Relaxed structures: R-3m RbHoO2(0001) on 6H SiC(0001)B

6 cells of RbHoO2(0001) on 8 of SiC(0001)B, with [1-100] along [11-20]; the film is strained by +3.0% and +3.0% in the plane and −1.8% along its normal. The learned potential PET-MAD placed the film on the substrate, for up to three pairs of terminations. DFT then relaxed up to 6 Å on each side of the interface, with the rest of the substrate held and the rest of the film rigid, and the same atoms of each slab alone.

The interface (72 C, 18 Ho, 36 O, 18 Rb and 72 Si atoms), relaxed in r2SCAN+rVV10:
216
Lattice="6.1485 0 0 0 10.6495 0 0 0 56" pbc="T T F"
Si 0.003 1.832 6.925
Si 1.49 4.412 6.926
Si 4.657 4.412 6.924
Si 3.077 7.157 6.925
Si 1.583 9.737 6.924
Si 4.564 9.737 6.926
C 6.148 0.001 7.148
C 3.073 5.326 7.148
C 1.524 2.672 7.176
C 4.631 2.674 7.179
C 6.148 5.307 7.176
C 1.556 7.999 7.179
C 4.599 7.997 7.176
C 3.073 10.631 7.176
Si 3.074 0.032 9.039
Si 1.565 2.648 9.039
Si 4.585 2.648 9.04
Si -0.001 5.357 9.039
Si 1.511 7.972 9.04
Si 4.639 7.972 9.039
Si 0 0.001 9.151
Si 3.074 5.326 9.151
C 0 1.78 9.685
C 3.074 1.776 9.705
C 1.532 4.436 9.685
C 4.616 4.436 9.686
C 0 7.101 9.705
C 3.074 7.105 9.685
C 1.541 9.76 9.686
C 4.606 9.761 9.685
Si 0 1.775 11.586
Si 3.074 1.775 11.586
Si 1.537 4.437 11.586
Si 4.611 4.437 11.586
Si 0 7.1 11.586
Si 3.074 7.1 11.586
Si 1.537 9.762 11.586
Si 4.611 9.762 11.586
C 1.537 0.887 12.212
C 4.611 0.887 12.212
C 0 3.55 12.212
C 3.074 3.55 12.212
C 1.537 6.212 12.212
C 4.611 6.212 12.212
C 0 8.875 12.212
C 3.074 8.875 12.212
Si 1.537 0.887 14.098
Si 4.611 0.887 14.098
Si 0 3.55 14.098
Si 3.074 3.55 14.098
Si 1.537 6.212 14.098
Si 4.611 6.212 14.098
Si 0 8.875 14.098
Si 3.074 8.875 14.098
C 0 0 14.722
C 3.074 0 14.722
C 1.537 2.662 14.722
C 4.611 2.662 14.722
C 0 5.325 14.722
C 3.074 5.325 14.722
C 1.537 7.987 14.722
C 4.611 7.987 14.722
Si 0 0 16.613
Si 3.074 0 16.613
Si 1.537 2.662 16.613
Si 4.611 2.662 16.613
Si 0 5.325 16.613
Si 3.074 5.325 16.613
Si 1.537 7.987 16.613
Si 4.611 7.987 16.613
C 1.537 0.887 17.244
C 4.611 0.887 17.244
C 0 3.55 17.244
C 3.074 3.55 17.244
C 1.537 6.212 17.244
C 4.611 6.212 17.244
C 0 8.875 17.244
C 3.074 8.875 17.244
Si 1.537 0.887 19.129
Si 4.611 0.887 19.129
Si 0 3.55 19.129
Si 3.074 3.55 19.129
Si 1.537 6.212 19.129
Si 4.611 6.212 19.129
Si 0 8.875 19.129
Si 3.074 8.875 19.129
C 0 1.775 19.755
C 3.074 1.775 19.755
C 1.537 4.437 19.755
C 4.611 4.437 19.755
C 0 7.1 19.755
C 3.074 7.1 19.755
C 1.537 9.762 19.755
C 4.611 9.762 19.755
Si 0 1.775 21.641
Si 3.074 1.775 21.641
Si 1.537 4.437 21.641
Si 4.611 4.437 21.641
Si 0 7.1 21.641
Si 3.074 7.1 21.641
Si 1.537 9.762 21.641
Si 4.611 9.762 21.641
C 0 0 22.265
C 3.074 0 22.265
C 1.537 2.662 22.265
C 4.611 2.662 22.265
C 0 5.325 22.265
C 3.074 5.325 22.265
C 1.537 7.987 22.265
C 4.611 7.987 22.265
Si 3.074 -0.001 24.142
Si 6.148 5.326 24.141
Si 6.148 0.013 24.171
Si 1.524 2.652 24.171
Si 4.622 2.652 24.171
Si 3.073 5.336 24.167
Si 1.546 7.985 24.168
Si 4.602 7.986 24.169
C 3.073 1.764 24.747
C 1.527 4.442 24.747
C 4.619 4.442 24.745
C 1.543 9.767 24.747
C 4.604 9.767 24.748
C 0 7.091 24.751
C 6.146 1.776 24.906
C 3.073 7.098 24.896
Si 3.072 1.851 26.623
Si 1.628 4.38 26.613
Si 4.52 4.382 26.61
Si 6.148 7.214 26.621
Si 1.461 9.72 26.622
Si 4.681 9.722 26.624
Si 6.146 1.763 26.935
Si 3.072 7.114 26.893
C 3.074 3.541 27.222
C 6.146 8.884 27.238
C 1.623 0.833 27.323
C 4.517 0.834 27.326
C 6.146 3.654 27.318
C 1.451 6.161 27.318
C 4.697 6.161 27.315
C 3.072 8.975 27.313
Si 0.003 5.324 28.22
Si 3.06 10.647 28.351
Rb 6.013 10.093 30.179
Rb 3.305 3.267 30.285
Rb 3.268 7.158 30.297
O 4.362 5.27 32.176
O 4.419 8.823 32.245
O 4.409 1.701 32.285
O 1.392 3.479 32.291
O 1.384 7.075 32.265
O 1.316 10.586 32.349
Ho 5.469 3.496 33.229
Ho 5.469 7.045 33.238
Ho 2.352 1.699 33.303
Ho 2.357 5.266 33.307
Ho 2.362 8.837 33.31
Ho 5.4 10.611 33.367
O 0.3 1.736 34.438
O 3.411 3.508 34.419
O 0.302 5.272 34.382
O 3.412 7.036 34.414
O 0.304 8.797 34.436
O 3.391 10.588 34.469
Rb 4.412 1.719 36.487
Rb 1.338 3.494 36.487
Rb 4.412 5.269 36.487
Rb 1.338 7.044 36.487
Rb 4.412 8.819 36.487
Rb 1.338 10.594 36.487
O 2.363 1.719 38.568
O 5.437 3.494 38.568
O 2.363 5.269 38.568
O 5.437 7.043 38.568
O 2.363 8.818 38.568
O 5.437 10.593 38.568
Ho 0.314 1.719 39.667
Ho 3.388 3.494 39.667
Ho 0.314 5.269 39.667
Ho 3.388 7.044 39.667
Ho 0.314 8.819 39.667
Ho 3.388 10.593 39.667
O 4.412 1.718 40.767
O 1.338 3.493 40.767
O 4.412 5.268 40.767
O 1.338 7.043 40.767
O 4.412 8.818 40.767
O 1.338 10.593 40.767
Rb 2.363 1.719 42.848
Rb 5.437 3.494 42.848
Rb 2.363 5.269 42.848
Rb 5.437 7.044 42.848
Rb 2.363 8.819 42.848
Rb 5.437 10.594 42.848
O 0.349 1.716 44.936
O 3.353 3.49 44.886
O 0.349 5.266 44.936
O 3.353 7.04 44.886
O 0.349 8.816 44.936
O 3.353 10.59 44.886
Ho 4.425 1.716 45.983
Ho 4.425 5.266 45.983
Ho 4.425 8.816 45.983
Ho 1.317 3.489 46.117
Ho 1.317 7.039 46.117
Ho 1.317 10.589 46.117
O 5.381 3.49 47.08
O 5.381 7.04 47.08
O 5.381 10.59 47.08
O 2.438 1.716 47.196
O 2.438 5.266 47.196
O 2.438 8.816 47.196
Rb 3.519 3.493 49.011
Rb 3.519 7.043 49.011
Rb 3.519 10.593 49.011

The strained slab of R-3m RbHoO2(0001) alone (18 Ho, 36 O and 18 Rb atoms), relaxed in r2SCAN+rVV10:
72
Lattice="6.1485 0 0 0 10.6495 0 0 0 32" pbc="T T F"
Rb 5.68 8.569 6.712
Rb 3.311 1.363 6.761
Rb 3.311 5.121 6.761
O 4.359 3.243 8.499
O 4.436 6.816 8.546
O 4.436 10.32 8.547
O 1.419 1.446 8.608
O 1.419 5.04 8.608
O 1.304 8.568 8.653
Ho 5.491 1.468 9.599
Ho 5.491 5.018 9.599
Ho 2.383 3.243 9.701
Ho 2.367 6.817 9.654
Ho 2.367 10.319 9.655
Ho 5.44 8.568 9.794
O 0.311 3.243 10.723
O 3.441 1.462 10.761
O 3.441 5.024 10.761
O 0.318 6.779 10.786
O 3.403 8.568 10.806
O 0.318 10.357 10.786
Rb 1.36 1.47 12.855
Rb 4.434 3.245 12.855
Rb 1.36 5.02 12.855
Rb 4.434 6.795 12.855
Rb 1.36 8.569 12.855
Rb 4.434 10.344 12.855
O 5.459 1.469 14.935
O 2.385 3.244 14.935
O 5.459 5.019 14.935
O 2.385 6.794 14.935
O 5.459 8.569 14.935
O 2.385 10.344 14.935
Ho 3.41 1.47 16.035
Ho 0.335 3.244 16.035
Ho 3.41 5.019 16.035
Ho 0.335 6.794 16.035
Ho 3.41 8.569 16.035
Ho 0.335 10.344 16.035
O 1.36 1.469 17.135
O 4.434 3.244 17.135
O 1.36 5.019 17.135
O 4.434 6.794 17.135
O 1.36 8.569 17.135
O 4.434 10.344 17.135
Rb 5.459 1.47 19.215
Rb 2.385 3.245 19.215
Rb 5.459 5.02 19.215
Rb 2.385 6.795 19.215
Rb 5.459 8.569 19.215
Rb 2.385 10.344 19.215
O 3.375 1.466 21.253
O 0.371 3.242 21.304
O 3.375 5.016 21.253
O 0.371 6.791 21.304
O 3.375 8.566 21.253
O 0.371 10.341 21.304
Ho 4.446 3.242 22.351
Ho 4.446 6.792 22.351
Ho 4.446 10.341 22.351
Ho 1.339 1.465 22.484
Ho 1.339 5.015 22.484
Ho 1.339 8.565 22.484
O 5.403 1.466 23.448
O 5.403 5.016 23.448
O 5.403 8.566 23.448
O 2.46 3.242 23.564
O 2.46 6.792 23.564
O 2.46 10.342 23.564
Rb 3.541 1.469 25.378
Rb 3.541 5.019 25.378
Rb 3.541 8.569 25.378

The interface (72 C, 18 Ho, 36 O, 18 Rb and 72 Si atoms), relaxed in r2SCAN+rVV10:
216
Lattice="6.1485 0 0 0 10.6495 0 0 0 56" pbc="T T F"
Si 1.538 0.93 6.907
Si 0.037 3.525 6.906
Si 3.036 3.524 6.906
Si 4.613 6.254 6.907
Si 3.112 8.85 6.906
Si 6.11 8.849 6.906
C 0.026 1.786 7.192
C 3.053 1.784 7.188
C 1.537 4.404 7.191
C 4.61 4.434 7.154
C 3.1 7.111 7.192
C 6.127 7.109 7.188
C 4.611 9.728 7.191
C 1.536 9.758 7.154
Si 3.081 1.769 9.072
Si 6.143 1.771 9.074
Si 1.538 4.443 9.073
Si 0.007 7.094 9.072
Si 3.068 7.096 9.074
Si 4.612 9.768 9.073
Si 4.611 4.436 9.165
Si 1.537 9.761 9.165
C 3.078 0 9.707
C 6.144 0.002 9.707
C 1.538 2.662 9.725
C 4.61 2.658 9.707
C 0.003 5.325 9.707
C 3.07 5.327 9.707
C 1.536 7.982 9.707
C 4.612 7.986 9.725
Si 0 0 11.612
Si 3.074 0 11.612
Si 1.537 2.662 11.612
Si 4.611 2.662 11.612
Si 0 5.325 11.612
Si 3.074 5.325 11.612
Si 1.537 7.987 11.612
Si 4.611 7.987 11.612
C 0 1.775 12.242
C 3.074 1.775 12.242
C 1.537 4.437 12.242
C 4.611 4.437 12.242
C 0 7.1 12.242
C 3.074 7.1 12.242
C 1.537 9.762 12.242
C 4.611 9.762 12.242
Si 0 1.775 14.127
Si 3.074 1.775 14.127
Si 1.537 4.437 14.127
Si 4.611 4.437 14.127
Si 0 7.1 14.127
Si 3.074 7.1 14.127
Si 1.537 9.762 14.127
Si 4.611 9.762 14.127
C 1.537 0.887 14.753
C 4.611 0.887 14.753
C 0 3.55 14.753
C 3.074 3.55 14.753
C 1.537 6.212 14.753
C 4.611 6.212 14.753
C 0 8.875 14.753
C 3.074 8.875 14.753
Si 1.537 0.887 16.639
Si 4.611 0.887 16.639
Si 0 3.55 16.639
Si 3.074 3.55 16.639
Si 1.537 6.212 16.639
Si 4.611 6.212 16.639
Si 0 8.875 16.639
Si 3.074 8.875 16.639
C 0 0 17.263
C 3.074 0 17.263
C 1.537 2.662 17.263
C 4.611 2.662 17.263
C 0 5.325 17.263
C 3.074 5.325 17.263
C 1.537 7.987 17.263
C 4.611 7.987 17.263
Si 0 0 19.154
Si 3.074 0 19.154
Si 1.537 2.662 19.154
Si 4.611 2.662 19.154
Si 0 5.325 19.154
Si 3.074 5.325 19.154
Si 1.537 7.987 19.154
Si 4.611 7.987 19.154
C 1.537 0.887 19.785
C 4.611 0.887 19.785
C 0 3.55 19.785
C 3.074 3.55 19.785
C 1.537 6.212 19.785
C 4.611 6.212 19.785
C 0 8.875 19.785
C 3.074 8.875 19.785
Si 1.537 0.887 21.67
Si 4.611 0.887 21.67
Si 0 3.55 21.67
Si 3.074 3.55 21.67
Si 1.537 6.212 21.67
Si 4.611 6.212 21.67
Si 0 8.875 21.67
Si 3.074 8.875 21.67
C 0 1.775 22.296
C 3.074 1.775 22.296
C 1.537 4.437 22.296
C 4.611 4.437 22.296
C 0 7.1 22.296
C 3.074 7.1 22.296
C 1.537 9.762 22.296
C 4.611 9.762 22.296
Si 3.072 1.769 24.166
Si 6.146 1.759 24.196
Si 1.542 4.438 24.195
Si 4.603 4.44 24.195
Si 3.072 7.092 24.197
Si 6.145 7.101 24.167
Si 1.526 9.765 24.199
Si 4.618 9.767 24.198
C 1.529 2.662 24.765
C 4.615 2.664 24.763
C 6.147 5.318 24.77
C 1.537 7.987 24.766
C 4.606 7.99 24.765
C 3.071 10.643 24.766
C 6.146 0.001 24.923
C 3.072 5.32 24.917
Si 3.069 0.079 26.645
Si 1.626 2.601 26.636
Si 4.518 2.601 26.633
Si 6.145 5.436 26.644
Si 1.449 7.938 26.645
Si 4.683 7.941 26.645
Si 3.07 5.337 26.912
Si 6.142 10.63 26.948
C 3.072 1.765 27.258
C 6.144 1.87 27.344
C 1.45 4.383 27.344
C 4.695 4.381 27.342
C 6.14 7.102 27.279
C 3.068 7.198 27.335
C 1.62 9.704 27.345
C 4.511 9.704 27.35
Si 0.003 3.542 28.251
Si 3.055 8.863 28.368
Rb 6.004 8.433 30.21
Rb 3.396 1.36 30.313
Rb 3.327 5.285 30.323
O 4.452 3.291 32.204
O 1.483 1.488 32.317
O 1.477 5.081 32.311
O 4.504 6.847 32.289
O 4.508 10.356 32.294
O 1.402 8.596 32.378
Ho 5.563 1.504 33.257
Ho 2.446 3.279 33.337
Ho 5.554 5.058 33.262
Ho 2.447 6.851 33.349
Ho 2.447 10.361 33.323
Ho 5.49 8.609 33.412
O 3.504 1.513 34.44
O 0.389 3.278 34.41
O 3.502 5.046 34.45
O 0.393 6.811 34.474
O 3.478 8.604 34.503
O 0.392 10.4 34.465
Rb 1.425 1.503 36.519
Rb 4.5 3.278 36.519
Rb 1.425 5.053 36.519
Rb 4.5 6.828 36.519
Rb 1.425 8.603 36.519
Rb 4.5 10.378 36.519
O 5.525 1.503 38.599
O 2.45 3.277 38.599
O 5.525 5.052 38.599
O 2.45 6.827 38.599
O 5.525 8.602 38.599
O 2.45 10.377 38.599
Ho 3.475 1.503 39.699
Ho 0.401 3.278 39.699
Ho 3.475 5.053 39.699
Ho 0.401 6.828 39.699
Ho 3.475 8.602 39.699
Ho 0.401 10.377 39.699
O 1.426 1.502 40.799
O 4.5 3.277 40.799
O 1.426 5.052 40.799
O 4.5 6.827 40.799
O 1.426 8.602 40.799
O 4.5 10.377 40.799
Rb 5.524 1.503 42.879
Rb 2.45 3.278 42.879
Rb 5.524 5.053 42.879
Rb 2.45 6.828 42.879
Rb 5.524 8.603 42.879
Rb 2.45 10.378 42.879
O 3.441 1.499 44.917
O 3.441 5.049 44.917
O 3.441 8.599 44.917
O 0.436 3.275 44.968
O 0.436 6.825 44.968
O 0.436 10.374 44.968
Ho 4.512 3.275 46.015
Ho 4.512 6.825 46.015
Ho 4.512 10.375 46.015
Ho 1.404 1.498 46.148
Ho 1.404 5.048 46.148
Ho 1.404 8.598 46.148
O 5.468 1.5 47.112
O 5.468 5.049 47.112
O 5.468 8.599 47.112
O 2.526 3.275 47.227
O 2.526 6.825 47.227
O 2.526 10.375 47.227
Rb 3.607 1.502 49.042
Rb 3.607 5.052 49.042
Rb 3.607 8.602 49.042

The interface (72 C, 18 Ho, 36 O, 18 Rb and 72 Si atoms), relaxed in r2SCAN+rVV10:
216
Lattice="6.1485 0 0 0 10.6495 0 0 0 57.6" pbc="T T F"
C 4.612 4.437 7.249
C 1.538 9.762 7.249
Si 4.612 0.888 7.888
Si 1.537 6.212 7.888
Si 1.535 0.819 8.137
Si 3.133 3.585 8.139
Si 6.09 3.586 8.14
Si 4.61 6.144 8.137
Si 0.059 8.91 8.139
Si 3.015 8.91 8.14
C 3.088 1.767 8.594
C 6.134 1.767 8.598
C 1.537 4.454 8.597
C 0.013 7.091 8.594
C 3.06 7.092 8.598
C 4.611 9.778 8.597
C 4.611 4.438 8.955
C 1.537 9.762 8.955
Si 3.079 1.77 10.568
Si 6.141 1.772 10.57
Si 1.537 4.445 10.568
Si 0.005 7.095 10.568
Si 3.067 7.096 10.57
Si 4.612 9.769 10.568
Si 4.611 4.436 10.737
Si 1.537 9.761 10.737
C 3.092 0.009 11.22
C 6.13 0.011 11.221
C 4.61 2.641 11.222
C 1.536 2.662 11.171
C 0.017 5.334 11.22
C 3.056 5.335 11.221
C 1.535 7.966 11.222
C 4.611 7.987 11.171
Si 0 0 13.114
Si 3.074 0 13.114
Si 1.537 2.662 13.114
Si 4.611 2.662 13.114
Si 0 5.325 13.114
Si 3.074 5.325 13.114
Si 1.537 7.987 13.114
Si 4.611 7.987 13.114
C 0 1.775 13.745
C 3.074 1.775 13.745
C 1.537 4.437 13.745
C 4.611 4.437 13.745
C 0 7.1 13.745
C 3.074 7.1 13.745
C 1.537 9.762 13.745
C 4.611 9.762 13.745
Si 0 1.775 15.63
Si 3.074 1.775 15.63
Si 1.537 4.437 15.63
Si 4.611 4.437 15.63
Si 0 7.1 15.63
Si 3.074 7.1 15.63
Si 1.537 9.762 15.63
Si 4.611 9.762 15.63
C 1.537 0.887 16.256
C 4.611 0.887 16.256
C 0 3.55 16.256
C 3.074 3.55 16.256
C 1.537 6.212 16.256
C 4.611 6.212 16.256
C 0 8.875 16.256
C 3.074 8.875 16.256
Si 1.537 0.887 18.142
Si 4.611 0.887 18.142
Si 0 3.55 18.142
Si 3.074 3.55 18.142
Si 1.537 6.212 18.142
Si 4.611 6.212 18.142
Si 0 8.875 18.142
Si 3.074 8.875 18.142
C 0 0 18.766
C 3.074 0 18.766
C 1.537 2.662 18.766
C 4.611 2.662 18.766
C 0 5.325 18.766
C 3.074 5.325 18.766
C 1.537 7.987 18.766
C 4.611 7.987 18.766
Si 0 0 20.657
Si 3.074 0 20.657
Si 1.537 2.662 20.657
Si 4.611 2.662 20.657
Si 0 5.325 20.657
Si 3.074 5.325 20.657
Si 1.537 7.987 20.657
Si 4.611 7.987 20.657
C 1.537 0.887 21.288
C 4.611 0.887 21.288
C 0 3.55 21.288
C 3.074 3.55 21.288
C 1.537 6.212 21.288
C 4.611 6.212 21.288
C 0 8.875 21.288
C 3.074 8.875 21.288
Si 1.537 0.887 23.173
Si 4.611 0.887 23.173
Si 0 3.55 23.173
Si 3.074 3.55 23.173
Si 1.537 6.212 23.173
Si 4.611 6.212 23.173
Si 0 8.875 23.173
Si 3.074 8.875 23.173
C 0.005 1.772 23.787
C 3.07 1.771 23.789
C 1.537 4.437 23.791
C 4.612 4.442 23.785
C 3.078 7.098 23.79
C 6.145 7.099 23.789
C 1.538 9.767 23.793
C 4.611 9.762 23.8
Si 3.088 1.788 25.689
Si 6.137 1.792 25.684
Si 1.539 4.433 25.689
Si 4.612 4.423 25.683
Si 0.023 7.103 25.688
Si 3.057 7.1 25.69
Si 1.54 9.736 25.694
Si 4.613 9.762 25.701
C 1.539 2.672 26.303
C 4.612 2.664 26.258
C 0.012 5.317 26.294
C 3.066 5.314 26.299
C 1.541 7.983 26.278
C 4.613 7.996 26.302
C 3.088 10.642 26.315
C 6.139 10.646 26.302
Si 0.249 0.17 28.166
Si 2.828 0.164 28.194
Si 1.539 2.531 28.229
Si 4.614 2.676 28.172
Si 3.226 5.391 28.21
Si 6.003 5.393 28.199
Si 4.613 7.656 28.157
Si 1.538 7.977 28.214
C 3.112 1.823 28.778
C 6.115 1.817 28.776
C 4.618 4.396 28.787
C 0.036 7.097 28.791
C 3.042 7.098 28.787
C 1.527 9.728 28.781
Rb 4.808 6.086 31.548
Rb 5.186 9.611 31.532
Rb 4.87 2.548 31.576
O 6.037 0.738 33.586
O 6.022 4.296 33.596
O 6.035 7.852 33.586
O 3.076 2.526 33.704
O 3.074 6.065 33.703
O 3.098 9.619 33.67
Ho 0.986 2.52 34.571
Ho 0.982 6.071 34.564
Ho 1.006 9.62 34.584
Ho 4.051 0.739 34.688
Ho 4.044 4.296 34.712
Ho 4.05 7.85 34.691
O 1.971 0.738 35.753
O 5.105 2.515 35.813
O 1.96 4.294 35.76
O 5.105 6.074 35.813
O 1.97 7.852 35.754
O 5.106 9.62 35.809
Rb 6.104 0.744 37.835
Rb 3.03 2.519 37.835
Rb 6.104 4.294 37.835
Rb 3.03 6.069 37.835
Rb 6.104 7.844 37.835
Rb 3.03 9.619 37.835
O 4.055 0.744 39.915
O 0.98 2.519 39.915
O 4.055 4.294 39.915
O 0.98 6.068 39.915
O 4.055 7.843 39.915
O 0.98 9.618 39.915
Ho 2.005 0.744 41.015
Ho 5.079 2.519 41.015
Ho 2.005 4.294 41.015
Ho 5.079 6.069 41.015
Ho 2.005 7.844 41.015
Ho 5.079 9.618 41.015
O 6.104 0.743 42.115
O 3.03 2.518 42.115
O 6.104 4.293 42.115
O 3.03 6.068 42.115
O 6.104 7.843 42.115
O 3.03 9.618 42.115
Rb 4.054 0.744 44.195
Rb 0.98 2.519 44.195
Rb 4.054 4.294 44.195
Rb 0.98 6.069 44.195
Rb 4.054 7.844 44.195
Rb 0.98 9.619 44.195
O 5.045 2.515 46.233
O 5.045 6.065 46.233
O 5.045 9.615 46.233
O 2.041 0.741 46.284
O 2.041 4.291 46.284
O 2.041 7.841 46.284
Ho 6.116 0.741 47.331
Ho 6.116 4.291 47.331
Ho 6.116 7.841 47.331
Ho 3.009 2.514 47.464
Ho 3.009 6.064 47.464
Ho 3.009 9.614 47.464
O 0.924 2.516 48.428
O 0.924 6.065 48.428
O 0.924 9.615 48.428
O 4.13 0.742 48.544
O 4.13 4.292 48.544
O 4.13 7.841 48.544
Rb 5.211 2.518 50.358
Rb 5.211 6.068 50.358
Rb 5.211 9.618 50.358
